Relaxed structures from a DFT study of a Si dangling bond (backed by three Si, a centre of the Pb family) near the interface of SiO2 on Si0.75Ge0.25(110) strained to Si

They can include metastable forms and reference structures, such as a clean host or a free molecule. Learned potentials proposed many of the starting structures, and made any amorphous part.

A periodic cell (Ge48H11O146Si256, net moment 1 μB), relaxed in HSE06:
461
Lattice="10.8886 11.5491 0 -10.8886 11.5491 0 -0.1192 0.8476 31.2664" pbc="T T T"
Si 1.51 4.096 0.555
Si -2.926 6.078 0.638
Si -9.392 11.872 0.644
Si 1.521 11.871 0.629
Si 1.51 15.647 0.556
Si -2.932 17.637 0.639
Si 2.869 6.037 0.683
Si 1.483 7.903 0.661
Si -8.161 9.884 0.728
Si -2.954 13.723 0.652
Si 7.925 13.714 0.651
Si 2.861 17.591 0.685
Si 1.465 19.454 0.668
Si -4.179 8.036 0.848
Si -2.823 9.941 0.809
Si 2.718 9.881 0.779
Si 8.06 9.943 0.812
Si -7.988 13.754 0.792
Si 2.91 13.76 0.787
Si 6.698 8.044 0.853
Si -4.257 11.776 0.864
Si 6.616 11.768 0.868
Si -4.207 15.691 0.854
Si 6.679 15.688 0.853
Si -0.003 0.307 2.518
Si -1.399 2.204 2.469
Si 0.013 4.123 2.459
Si -1.397 6.025 2.469
Si 0.01 11.854 2.506
Si -1.389 13.755 2.467
Si 0.014 15.677 2.46
Si -1.401 17.579 2.471
Ge 0.015 7.955 2.574
Si -1.345 9.93 2.615
Ge 0.01 19.504 2.581
Si -1.354 21.478 2.621
Si 4.029 6.048 2.72
Si -6.898 9.908 2.71
Si 3.997 9.908 2.718
Si 4.027 17.599 2.719
Ge -5.494 7.997 2.802
Ge 5.396 7.995 2.813
Si -5.541 11.8 2.793
Si 5.348 11.802 2.804
Si -6.839 13.732 2.801
Si 4.05 13.733 2.801
Ge -5.484 15.676 2.828
Ge 5.404 15.678 2.828
Si 1.281 4.164 4.489
Si -2.687 6.047 4.498
Si -9.656 11.821 4.548
Si 1.237 11.819 4.542
Si -2.727 13.746 4.469
Si 8.16 13.746 4.474
Si 1.281 15.716 4.49
Si -2.686 17.596 4.502
Si 2.666 6.049 4.605
Si 1.301 7.946 4.613
Ge -8.245 9.906 4.647
Ge -2.699 9.909 4.6
Ge 8.185 9.908 4.607
Si -4.101 11.842 4.621
Si 6.787 11.842 4.63
Si 2.666 17.6 4.606
Si 1.298 19.495 4.617
Si -4.06 7.949 4.676
Si 6.828 7.947 4.686
Ge 2.647 9.905 4.66
Ge -8.281 13.751 4.651
Ge 2.607 13.753 4.65
Si -4.027 15.682 4.672
Si 6.86 15.683 4.672
Si -0.038 0.244 6.514
Ge -1.423 2.17 6.484
Ge -0.021 4.153 6.496
Si 4.081 6.044 6.503
Si -1.391 6.092 6.465
Si -0.026 7.982 6.55
Si -0.037 11.792 6.509
Ge -1.422 13.718 6.481
Ge -0.021 15.702 6.496
Si -1.39 17.641 6.468
Si 4.082 17.595 6.503
Si -5.453 7.974 6.571
Si 5.434 7.972 6.578
Si -6.803 9.901 6.568
Si -1.375 9.89 6.58
Si 4.087 9.9 6.581
Si -5.427 11.808 6.562
Si 5.459 11.809 6.568
Ge -6.811 13.758 6.593
Ge 4.076 13.759 6.593
Si -5.419 15.696 6.56
Si 5.469 15.697 6.56
Si -0.027 19.531 6.554
Si -1.376 21.44 6.584
Ge -2.766 6.066 8.421
Ge -2.766 17.614 8.423
Si 1.335 4.109 8.48
Ge 2.717 6.054 8.471
Si -4.141 8.011 8.523
Si 1.337 8 8.474
Si 6.748 8.009 8.528
Si -8.148 9.875 8.502
Si -2.742 9.9 8.494
Si 2.739 9.875 8.509
Si 8.144 9.9 8.497
Ge -9.541 11.818 8.472
Si -4.096 11.817 8.489
Ge 1.346 11.818 8.47
Si 6.792 11.818 8.493
Si -2.763 13.74 8.467
Si 8.125 13.741 8.469
Si -8.186 13.772 8.532
Si 2.701 13.773 8.532
Si -4.114 15.652 8.493
Si 1.336 15.659 8.479
Si 6.774 15.653 8.493
Ge 2.718 17.604 8.471
Si 1.339 19.55 8.476
Si -1.399 2.189 10.39
Si -0.011 4.086 10.406
Ge -1.342 6.065 10.394
Si 4.079 6.089 10.426
Si 0.019 8.024 10.427
Si -1.375 9.903 10.408
Ge -5.484 11.815 10.442
Si -0.036 11.822 10.434
Ge 5.404 11.815 10.445
Si -1.399 13.738 10.389
Si -0.011 15.635 10.406
Ge -1.341 17.614 10.395
Si 4.079 17.639 10.426
Si 0.019 19.574 10.428
Si -1.376 21.452 10.41
Si -0.036 23.37 10.435
Si -5.458 7.989 10.477
Si 5.43 7.989 10.48
Si -6.853 9.862 10.468
Si 4.035 9.862 10.474
Si -6.878 13.752 10.464
Si 4.01 13.752 10.464
Ge -5.472 15.675 10.457
Ge 5.416 15.675 10.457
Si 1.32 4.103 12.346
Ge 2.676 6.069 12.348
Si -2.755 13.744 12.314
Si 8.133 13.744 12.315
Si 1.32 15.652 12.346
Ge 2.676 17.618 12.347
Ge -2.752 6.056 12.379
Si -4.143 7.995 12.431
Si 1.308 8.025 12.401
Si 6.745 7.995 12.434
Si -8.18 9.902 12.413
Ge -2.725 9.902 12.382
Si 2.708 9.902 12.417
Ge 8.163 9.902 12.383
Si -9.543 11.806 12.351
Si -4.112 11.838 12.397
Si 1.346 11.806 12.351
Si 6.776 11.838 12.399
Si -8.211 13.737 12.39
Si 2.677 13.737 12.39
Si -4.104 15.645 12.408
Si 6.784 15.645 12.408
Ge -2.752 17.605 12.38
Si 1.309 19.574 12.401
Ge -1.363 2.218 14.242
Ge -1.364 13.768 14.243
Si 0.012 4.156 14.29
Si -1.354 6.066 14.301
Ge 4.103 6.069 14.326
Si -0.025 7.982 14.347
Si -5.469 11.828 14.316
Ge 0.019 11.782 14.34
Si 5.42 11.828 14.318
Si -6.831 13.722 14.293
Si 4.058 13.722 14.293
Si -5.464 15.622 14.32
Si 5.425 15.622 14.32
Si 0.012 15.706 14.289
Si -1.354 17.616 14.301
Ge 4.103 17.618 14.325
Si -0.025 19.531 14.347
Ge 0.019 23.33 14.341
Si -5.46 8.038 14.389
Si 5.428 8.038 14.391
Si -6.855 9.922 14.381
Si -1.401 9.864 14.37
Si 4.034 9.922 14.385
Si -1.401 21.414 14.371
Si 1.463 4.101 16.144
Si 1.463 15.651 16.144
Ge -2.81 6.059 16.187
Si -4.129 11.828 16.244
Si 6.759 11.828 16.244
Si -8.106 13.721 16.249
Si 2.782 13.721 16.249
Si -4.145 15.64 16.249
Si 6.744 15.64 16.249
Ge -2.81 17.608 16.188
Si 2.731 6.038 16.261
Si -2.811 9.909 16.253
Si 8.078 9.909 16.254
Si -9.528 11.852 16.325
Si 1.361 11.852 16.325
Ge -2.684 13.745 16.261
Ge 8.205 13.744 16.261
Si 2.732 17.587 16.261
Si -4.198 8.021 16.385
Ge 1.305 7.974 16.358
Si 6.69 8.021 16.387
Si -8.177 9.926 16.365
Si 2.711 9.926 16.368
Ge 1.306 19.523 16.358
Si -1.368 5.94 18.043
Si -1.368 17.489 18.043
Si 0.195 4.2 18.06
Si 0.195 15.749 18.061
Si -1.213 2.331 18.167
Si 4.042 5.984 18.197
Si -0.231 7.979 18.242
Si -1.478 9.979 18.162
Si -5.434 11.796 18.199
Si -0.028 11.818 18.247
Si 5.455 11.796 18.2
Si -6.767 13.73 18.195
Si 4.122 13.73 18.195
Si -1.214 13.881 18.168
Si -5.436 15.655 18.216
Si 5.453 15.654 18.217
Si 4.043 17.533 18.197
Si -0.231 19.528 18.242
Si -1.478 21.528 18.162
Si -0.028 23.366 18.246
Si -5.605 7.947 18.363
Si 5.283 7.947 18.365
Si -6.889 9.979 18.368
Si 3.999 9.979 18.371
O -2.282 5.498 19.345
O -2.281 17.049 19.346
H -7.688 13.722 19.368
H 3.201 13.722 19.369
O -2.243 14.303 19.384
O 8.645 14.3 19.381
O 1.048 4.345 19.479
O -4.458 11.73 19.523
O 6.431 11.731 19.523
O 1.048 15.894 19.478
O 3.12 5.964 19.556
O -2.355 10.128 19.553
O 8.534 10.127 19.553
O -10.032 11.593 19.614
O 0.857 11.593 19.614
O -4.49 15.648 19.571
O 6.399 15.647 19.572
O 3.12 17.513 19.556
O -7.761 10.29 19.743
O 3.127 10.291 19.747
O -4.8 7.686 19.796
O 6.087 7.685 19.799
Si -2.915 4.124 19.924
Si -2.916 15.675 19.925
Si 1.918 5.338 20.422
Si 1.918 16.887 20.421
Si 0.287 7.931 20.519
Si -3.463 10.871 20.455
Si 7.426 10.871 20.456
Si 0.287 19.48 20.519
Si -9.114 10.66 20.569
Si 1.773 10.661 20.57
O 1.029 6.56 20.988
O 1.084 9.262 20.98
O 1.029 18.109 20.987
O 1.085 20.811 20.98
H -1.027 7.96 21.185
H -1.027 19.51 21.185
Si -4.774 8.2 21.323
Si 6.113 8.201 21.325
O -4.231 9.721 21.292
O 6.656 9.722 21.292
O -2.617 4.13 21.484
O -2.815 11.907 21.51
O 8.075 11.905 21.51
O -2.622 15.683 21.486
O 2.497 4.519 21.673
O 2.496 16.069 21.674
O -8.931 11.47 21.943
O 1.953 11.472 21.945
O -6.25 8.23 22.003
O 4.639 8.232 22.007
O -3.895 7.226 22.292
O -3.895 18.778 22.295
O -7.81 13.658 22.58
O 3.077 13.659 22.58
O -5.943 15.522 22.573
O 4.945 15.522 22.572
Si -7.538 15.241 22.737
Si 3.35 15.241 22.737
Si -2.168 4.602 22.939
Si -2.171 16.153 22.94
O -1.706 6.16 23.009
Si -3.191 12.384 23.007
Si 7.697 12.384 23.005
O -4.282 13.564 23.019
O 6.607 13.565 23.014
O -1.708 17.711 23.012
Si -8.815 12.532 23.152
Si 2.072 12.534 23.153
O -0.934 3.715 23.453
Si -2.785 7.276 23.488
O -0.937 15.265 23.451
Si -2.784 18.829 23.49
O 0.697 1.687 23.633
Si -6.433 8.348 23.607
Si 4.456 8.349 23.612
O 0.697 13.24 23.638
Si -4.81 14.966 23.601
Si 6.079 14.967 23.598
O -2.462 8.866 23.663
O -2.463 20.42 23.663
O -3.529 4.386 23.808
O -3.87 11.159 23.776
O 7.016 11.162 23.776
O -1.859 12.82 23.779
O 9.028 12.821 23.779
O -3.531 15.934 23.813
O -7.661 9.305 23.978
O 3.226 9.303 23.981
Si -0.685 2.289 24.18
O 4.111 6.883 24.222
O -5.052 8.915 24.248
Si -0.687 13.841 24.181
O 4.106 18.431 24.216
O 2.936 4.058 24.267
O 5.835 8.919 24.253
O 2.937 15.607 24.267
Si -3.651 9.712 24.409
Si 7.237 9.717 24.411
O -8.21 11.789 24.459
O 2.679 11.79 24.459
H 0.399 9.2 24.818
O 0.803 10.067 24.834
H 0.398 20.749 24.832
O 0.805 21.614 24.834
O -3.05 6.849 25.049
Si -8.489 10.277 24.971
Si 2.398 10.278 24.972
O -5.55 14.828 25.043
O 5.342 14.83 25.041
O -3.049 18.406 25.052
Si -6.995 15.356 25.556
Si 3.898 15.359 25.556
Si 3.607 18.259 25.75
O -0.771 2.538 25.786
Si 3.604 6.707 25.752
O -0.778 14.094 25.786
O 2.001 6.957 25.856
O 2.006 18.515 25.866
O -3.285 9.935 25.965
O 7.603 9.941 25.967
O -0.598 7.15 26.14
O -0.593 18.71 26.142
O -1.821 4.881 26.339
O 4.003 5.241 26.305
Si -2.077 6.474 26.291
O -1.817 16.442 26.343
O 4.007 16.794 26.302
Si -2.074 18.036 26.294
O -8 10.035 26.501
O 2.885 10.039 26.502
H -4.211 12.265 26.483
H 6.662 12.266 26.483
O -7.631 14.245 26.522
O 3.268 14.248 26.525
O 4.359 7.847 26.596
O -6.516 7.851 26.583
Si 0.808 7.04 26.94
Si 0.81 18.597 26.947
Si -1.42 3.444 26.96
Si -4.105 10.899 26.992
Si 6.777 10.9 26.994
Si -1.422 15.002 26.96
O -5.56 10.273 27.196
O 5.326 10.265 27.199
Si -6.802 9.28 27.283
Si 4.077 9.281 27.29
O -2.757 7.029 27.642
O -2.752 14.372 27.646
O 8.143 14.355 27.647
O -2.753 18.596 27.644
O -9.498 12.864 27.819
O 1.387 12.874 27.807
O 0.889 5.777 27.914
O 1.013 8.318 27.89
O 0.887 17.334 27.92
O 1.01 19.875 27.899
Si -8.227 13.844 27.954
Si 2.66 13.849 27.952
O -0.396 3.601 28.204
O -0.397 15.155 28.204
O -3.382 10.893 28.434
O 7.499 10.902 28.437
O -1 12.039 28.574
O 9.885 12.041 28.577
O 2.186 3.643 28.717
O -1.186 9.443 28.735
O 2.185 15.198 28.714
O -1.196 20.995 28.737
Si 0.804 4.471 28.831
O -7.022 8.891 28.843
O -7.127 13.059 28.845
Si 0.803 16.024 28.832
O -3.526 4.952 28.937
O 3.855 8.903 28.852
O 3.75 13.057 28.85
O -3.522 16.524 28.938
Si -3.469 6.548 29.002
Si -10.332 12.132 28.986
Si 0.563 12.13 28.974
Si -3.429 14.929 29.01
Si 7.464 14.906 29.011
Si -3.464 18.12 29.006
O -4.97 7.149 29.091
Si 0.379 9.198 29.065
O 1.138 10.625 29.122
Si -1.94 10.826 29.104
Si 8.941 10.831 29.106
O -4.946 14.407 29.103
O 5.954 14.366 29.111
O -4.961 18.732 29.102
Si 0.366 20.746 29.077
O 1.125 22.174 29.151
Si -6.123 7.996 29.854
Si 4.759 8.011 29.862
Si -6.08 13.631 29.932
Si 4.801 13.617 29.938
O -2.579 6.974 30.3
O -2.574 14.497 30.329
O 8.32 14.485 30.333
O -2.574 18.539 30.305
O 0.563 4.86 30.382
O -10.211 12.883 30.416
O 0.691 12.871 30.408
O 0.562 16.406 30.384
O 0.513 8.536 30.529
O 0.492 20.074 30.536
O 3.782 6.989 30.656
O -2.043 10.917 30.705
O 8.839 10.922 30.708
O 3.777 18.546 30.659
O 5.479 12.448 30.823
O -5.37 12.473 30.802
O -5.374 9.001 30.869
O 5.481 9.023 30.891
H -7.331 10.753 30.86
O -6.896 14.607 30.929
O 4.001 14.618 30.924
H -5.306 16.576 31.008
H 5.581 16.581 31.008

A periodic cell (Ge48H11O146Si256, charge -1), relaxed in HSE06:
461
Lattice="10.8886 11.5491 0 -10.8886 11.5491 0 -0.1192 0.8476 31.2664" pbc="T T T"
Si 2.962 9.888 0.483
Si 1.52 4.132 0.557
Si 1.571 11.754 0.643
Si -9.386 11.881 0.649
Si 1.523 15.616 0.565
Si -2.921 6.084 0.651
Si 2.851 6.095 0.696
Si 1.545 8.031 0.67
Si -8.162 9.885 0.735
Si -2.948 13.718 0.667
Si 7.931 13.714 0.665
Si -2.925 17.636 0.65
Si 2.862 17.575 0.689
Si 1.472 19.446 0.673
Si -2.82 9.941 0.828
Si 8.064 9.944 0.821
Si 2.89 13.702 0.797
Si -7.99 13.774 0.792
Si -4.178 8.039 0.86
Si 6.708 8.042 0.859
Si -4.255 11.775 0.876
Si 6.624 11.772 0.871
Si -4.199 15.689 0.86
Si 6.687 15.69 0.859
Si 0.001 0.311 2.521
Si -1.387 2.215 2.472
Si 0.018 4.136 2.46
Si -1.386 6.043 2.476
Si 0.027 11.845 2.488
Si -1.379 13.738 2.475
Si 0.02 15.665 2.464
Si -1.39 17.568 2.474
Ge 0.038 7.963 2.551
Si -1.335 9.928 2.628
Si 3.905 9.914 2.617
Ge 0.012 19.501 2.583
Si -1.347 21.479 2.625
Si 4.029 6.061 2.72
Si -6.897 9.909 2.716
Si 4.03 17.595 2.722
Ge -5.497 7.996 2.81
Ge 5.359 8.037 2.795
Si -5.544 11.804 2.8
Si 5.316 11.767 2.786
Si -6.837 13.739 2.8
Si 4.053 13.723 2.797
Ge -5.487 15.686 2.83
Ge 5.402 15.67 2.83
Si 1.286 4.174 4.489
Si -2.685 6.047 4.496
Si 1.234 11.805 4.537
Si -2.728 13.748 4.469
Si 8.152 13.742 4.467
Si 1.287 15.705 4.491
Si -2.694 17.602 4.494
Si 2.665 6.062 4.605
Si 1.297 7.96 4.608
Ge -2.7 9.909 4.601
Ge 2.665 9.905 4.629
Ge 8.179 9.909 4.603
Si -9.653 11.825 4.55
Si -4.101 11.843 4.625
Si 6.771 11.838 4.605
Ge 2.607 13.739 4.646
Ge -8.282 13.758 4.65
Si 2.666 17.595 4.607
Si 1.3 19.492 4.619
Si -4.058 7.949 4.681
Si 6.812 7.952 4.658
Ge -8.248 9.905 4.651
Si -4.027 15.683 4.671
Si 6.861 15.684 4.671
Si -0.042 0.245 6.512
Ge -1.427 2.17 6.477
Ge -0.024 4.154 6.491
Si -1.391 6.096 6.464
Si 4.08 6.051 6.5
Si -0.024 7.983 6.547
Si -0.035 11.792 6.504
Ge -1.422 13.715 6.48
Ge -0.024 15.702 6.492
Si -1.395 17.641 6.46
Si 4.083 17.592 6.503
Si -5.455 7.973 6.573
Si 5.434 7.978 6.567
Si -6.803 9.901 6.57
Si -1.375 9.891 6.582
Si 4.081 9.902 6.566
Si -5.43 11.811 6.563
Si 5.459 11.805 6.557
Ge -6.812 13.762 6.591
Ge 4.074 13.754 6.588
Si -5.421 15.702 6.558
Si 5.468 15.692 6.558
Si -0.03 19.531 6.552
Si -1.379 21.44 6.579
Ge -2.767 6.065 8.418
Ge -2.767 17.616 8.418
Si 1.333 4.111 8.476
Ge 2.716 6.056 8.468
Si -4.142 8.011 8.525
Si 1.337 8.004 8.472
Si 6.745 8.011 8.519
Si -8.15 9.876 8.501
Si -2.743 9.901 8.494
Si 2.743 9.875 8.502
Si 8.144 9.9 8.494
Ge -9.543 11.819 8.469
Si -4.096 11.818 8.489
Ge 1.346 11.816 8.466
Si 6.791 11.817 8.484
Si -2.764 13.741 8.465
Si 8.124 13.74 8.466
Si -8.188 13.775 8.53
Si 2.701 13.771 8.529
Si -4.115 15.653 8.491
Si 1.333 15.657 8.476
Si 6.773 15.652 8.491
Ge 2.715 17.602 8.469
Si 1.337 19.549 8.473
Si -1.4 2.19 10.387
Si -0.011 4.087 10.404
Ge -1.343 6.066 10.391
Si 4.077 6.091 10.424
Si 0.019 8.026 10.425
Si -1.377 9.904 10.408
Ge -5.486 11.816 10.441
Si -0.035 11.821 10.431
Ge 5.404 11.815 10.438
Si -1.4 13.738 10.387
Si -0.011 15.634 10.403
Ge -1.342 17.614 10.39
Si 4.078 17.638 10.424
Si 0.018 19.574 10.426
Si -1.377 21.452 10.407
Si -0.036 23.371 10.433
Si -5.459 7.989 10.477
Si 5.43 7.99 10.474
Si -6.855 9.862 10.468
Si 4.032 9.862 10.47
Si -6.88 13.754 10.462
Si 4.008 13.752 10.461
Ge -5.474 15.676 10.454
Ge 5.415 15.674 10.454
Si 1.319 4.104 12.344
Ge 2.676 6.07 12.346
Si 1.345 11.805 12.349
Si -2.756 13.744 12.312
Si 8.133 13.744 12.312
Si 1.319 15.651 12.344
Ge 2.676 17.617 12.345
Ge -2.752 6.056 12.378
Si -4.144 7.995 12.432
Si 1.307 8.026 12.4
Si 6.744 7.995 12.429
Si -8.181 9.902 12.414
Ge -2.726 9.903 12.382
Si 2.709 9.902 12.416
Ge 8.162 9.903 12.381
Si -9.544 11.806 12.35
Si -4.114 11.839 12.397
Si 6.775 11.839 12.395
Si -8.212 13.738 12.388
Si 2.677 13.737 12.388
Si -4.106 15.645 12.405
Si 6.783 15.645 12.406
Ge -2.752 17.606 12.377
Si 1.307 19.574 12.4
Ge -1.364 2.219 14.241
Ge -1.365 13.768 14.241
Si 0.012 4.157 14.289
Si -1.356 6.067 14.3
Ge 4.101 6.069 14.324
Si -0.026 7.983 14.347
Si -5.47 11.828 14.316
Ge 0.019 11.782 14.339
Si 5.42 11.828 14.316
Si -6.832 13.722 14.292
Si 4.057 13.722 14.292
Si -5.465 15.623 14.319
Si 5.425 15.622 14.319
Si 0.011 15.705 14.288
Si -1.356 17.616 14.299
Ge 4.102 17.618 14.323
Si -0.026 19.532 14.346
Ge 0.019 23.331 14.34
Si -5.461 8.038 14.39
Si 5.428 8.038 14.388
Si -6.856 9.922 14.382
Si -1.402 9.865 14.371
Si 4.033 9.923 14.383
Si -1.402 21.414 14.37
Si 1.462 4.102 16.144
Si 1.462 15.651 16.142
Ge -2.811 6.059 16.188
Si -4.131 11.828 16.244
Si 6.759 11.828 16.243
Si -8.107 13.722 16.249
Si 2.782 13.721 16.249
Si -4.146 15.64 16.248
Si 6.743 15.64 16.249
Ge -2.811 17.608 16.187
Si 2.732 6.039 16.262
Si -2.811 9.909 16.254
Si 8.078 9.909 16.253
Si -9.528 11.852 16.324
Si 1.36 11.852 16.323
Ge -2.685 13.745 16.26
Ge 8.204 13.745 16.26
Si 2.732 17.587 16.26
Si -4.2 8.022 16.387
Ge 1.305 7.974 16.357
Si 6.689 8.022 16.384
Si -8.177 9.926 16.367
Si 2.712 9.926 16.368
Ge 1.305 19.523 16.357
Si -1.369 5.94 18.044
Si -1.37 17.489 18.042
Si 0.195 4.2 18.061
Si 0.194 15.749 18.057
Si -1.214 2.331 18.166
Si 4.042 5.984 18.198
Si -0.231 7.979 18.243
Si -1.478 9.979 18.162
Si -5.434 11.796 18.2
Si -0.028 11.817 18.244
Si 5.456 11.796 18.199
Si -6.766 13.731 18.195
Si 4.122 13.73 18.195
Si -1.215 13.88 18.166
Si -5.436 15.655 18.215
Si 5.453 15.655 18.216
Si 4.042 17.533 18.195
Si -0.232 19.527 18.241
Si -1.478 21.529 18.161
Si -0.027 23.367 18.246
Si -5.606 7.947 18.366
Si 5.284 7.947 18.364
Si -6.89 9.98 18.372
Si 4 9.979 18.371
O -2.28 5.498 19.349
O -2.28 17.047 19.348
H -7.686 13.723 19.369
H 3.202 13.721 19.369
O -2.242 14.301 19.384
O 8.645 14.301 19.383
O 1.047 4.345 19.48
O -4.458 11.73 19.525
O 6.432 11.731 19.524
O 1.046 15.893 19.476
O 3.121 5.962 19.558
O -2.353 10.13 19.555
O 8.537 10.13 19.554
O -10.034 11.594 19.616
O 0.857 11.594 19.612
O -4.489 15.647 19.57
O 6.399 15.648 19.572
O 3.118 17.514 19.553
O -7.762 10.295 19.748
O 3.128 10.292 19.747
O -4.802 7.684 19.8
O 6.094 7.684 19.795
Si -2.916 4.124 19.925
Si -2.916 15.673 19.925
Si 1.918 5.338 20.423
Si 1.916 16.887 20.418
Si 0.286 7.931 20.519
Si -3.462 10.871 20.458
Si 7.427 10.871 20.456
Si 0.286 19.479 20.517
Si -9.117 10.661 20.571
Si 1.773 10.662 20.569
O 1.03 6.561 20.987
O 1.084 9.263 20.978
O 1.027 18.107 20.986
O 1.085 20.81 20.977
H -1.027 7.96 21.187
H -1.027 19.509 21.185
Si -4.775 8.199 21.328
Si 6.118 8.198 21.323
O -4.23 9.72 21.292
O 6.66 9.72 21.29
O -2.619 4.128 21.486
O -2.815 11.906 21.512
O 8.075 11.907 21.511
O -2.623 15.679 21.486
O 2.495 4.519 21.676
O 2.497 16.065 21.667
O -8.941 11.469 21.948
O 1.952 11.474 21.942
O -6.249 8.233 22.008
O 4.642 8.227 21.999
O -3.895 7.225 22.296
O -3.889 18.774 22.291
O -7.82 13.656 22.578
O 3.075 13.659 22.583
O -5.947 15.515 22.574
O 4.944 15.519 22.567
Si -7.543 15.238 22.739
Si 3.349 15.241 22.735
Si -2.173 4.599 22.942
Si -2.173 16.149 22.942
O -1.709 6.157 23.009
Si -3.191 12.381 23.011
Si 7.695 12.382 23.009
O -4.282 13.561 23.021
O 6.605 13.562 23.017
O -1.707 17.706 23.01
Si -8.822 12.531 23.157
Si 2.071 12.532 23.155
O -0.94 3.711 23.457
Si -2.783 7.275 23.493
O -0.94 15.26 23.452
Si -2.781 18.825 23.491
O 0.691 1.686 23.642
Si -6.433 8.35 23.613
Si 4.457 8.344 23.605
O 0.695 13.238 23.636
Si -4.813 14.963 23.603
Si 6.075 14.965 23.599
O -2.462 8.865 23.663
O -2.46 20.416 23.66
O -3.535 4.384 23.809
O -3.872 11.156 23.776
O 7.013 11.155 23.771
O -1.86 12.816 23.784
O 9.024 12.817 23.785
O -3.535 15.934 23.81
O -7.657 9.311 23.982
O 3.234 9.307 23.97
Si -0.692 2.289 24.19
O 4.102 6.877 24.206
O 5.841 8.907 24.242
Si -0.687 13.838 24.187
O 4.101 18.433 24.217
O 2.932 4.052 24.269
O -5.05 8.913 24.252
O 2.935 15.618 24.26
Si -3.649 9.711 24.414
Si 7.239 9.71 24.409
O -8.212 11.79 24.463
O 2.678 11.785 24.457
O 0.807 10.061 24.818
O 0.808 21.616 24.842
H 0.392 9.203 24.886
H 0.396 20.754 24.888
Si -8.486 10.279 24.98
Si 2.401 10.271 24.969
O -5.554 14.825 25.044
O 5.332 14.828 25.038
O -3.045 6.849 25.054
O -3.044 18.401 25.052
Si -6.998 15.355 25.561
Si 3.888 15.36 25.554
Si 3.607 6.71 25.744
O -0.779 2.541 25.794
O -0.774 14.091 25.789
Si 3.605 18.259 25.753
O 2.007 6.968 25.861
O 2.004 18.516 25.871
O -3.278 9.935 25.966
O 7.607 9.937 25.961
O -0.591 7.153 26.138
O -0.593 18.704 26.146
O 4.005 5.244 26.298
Si -2.071 6.481 26.3
O -1.819 16.434 26.342
O 4.006 16.794 26.3
Si -2.075 18.028 26.3
O -1.817 4.886 26.352
O -7.992 10.037 26.508
O 2.886 10.023 26.496
H -4.205 12.261 26.489
H 6.686 12.267 26.478
O -7.631 14.248 26.529
O 3.243 14.253 26.511
O -6.515 7.851 26.583
O 4.381 7.854 26.563
Si 0.812 7.036 26.947
Si -1.424 3.446 26.974
Si -4.095 10.896 27.001
Si 6.785 10.901 26.99
Si -1.417 14.997 26.968
Si 0.809 18.596 26.955
O -5.552 10.268 27.197
O 5.327 10.277 27.175
Si -6.796 9.277 27.291
Si 4.09 9.276 27.279
O -2.75 7.048 27.646
O -2.755 18.588 27.646
O -2.741 14.357 27.654
O 8.135 14.361 27.654
O -9.492 12.859 27.823
O 1.383 12.891 27.821
O 0.892 5.752 27.891
O 1.009 8.296 27.914
O 0.89 17.338 27.93
O 1.01 19.88 27.897
Si -8.224 13.841 27.963
Si 2.663 13.854 27.955
O -0.398 3.592 28.217
O -0.39 15.16 28.206
O -3.373 10.888 28.44
O 7.505 10.894 28.431
O -0.998 12.042 28.59
O 9.887 12.038 28.578
O 2.185 3.637 28.727
O 2.198 15.208 28.715
O -1.192 20.993 28.742
Si 0.804 4.467 28.838
O -7.015 8.886 28.848
O 3.878 8.878 28.83
O -1.181 9.44 28.752
O -7.119 13.061 28.849
O 3.778 13.069 28.821
Si 0.811 16.024 28.842
O -3.477 4.97 28.947
O -3.483 16.508 28.945
Si -3.452 6.566 29.014
Si -10.331 12.131 28.992
Si 0.57 12.131 28.99
Si -3.415 14.914 29.022
Si 7.458 14.922 29.02
Si -3.468 18.105 29.01
O -4.963 7.148 29.096
Si 0.387 9.199 29.085
O 1.145 10.624 29.071
Si -1.932 10.825 29.118
Si 8.942 10.828 29.112
O -4.938 14.407 29.107
O 5.93 14.441 29.097
O -4.982 18.671 29.079
Si 0.369 20.745 29.083
O 1.128 22.173 29.156
Si -6.117 7.99 29.863
Si 4.776 7.997 29.856
Si -6.075 13.636 29.94
Si 4.813 13.627 29.927
O -2.572 7.002 30.312
O -2.569 14.475 30.341
O 8.305 14.474 30.337
O -2.588 18.548 30.307
O 0.569 4.875 30.381
O 0.698 12.843 30.433
O -10.209 12.883 30.42
O 0.567 16.403 30.392
O 0.5 20.069 30.539
O 0.533 8.575 30.558
O 3.793 7.013 30.682
O -2.052 10.917 30.717
O 8.841 10.922 30.712
O 3.779 18.538 30.662
O 5.578 8.996 30.83
O -5.368 12.477 30.811
O 5.576 12.481 30.764
O -5.374 8.997 30.878
H -7.328 10.754 30.869
O -6.895 14.614 30.93
O 3.994 14.58 30.939
H -5.294 16.578 31.012
H 5.589 16.572 31.012
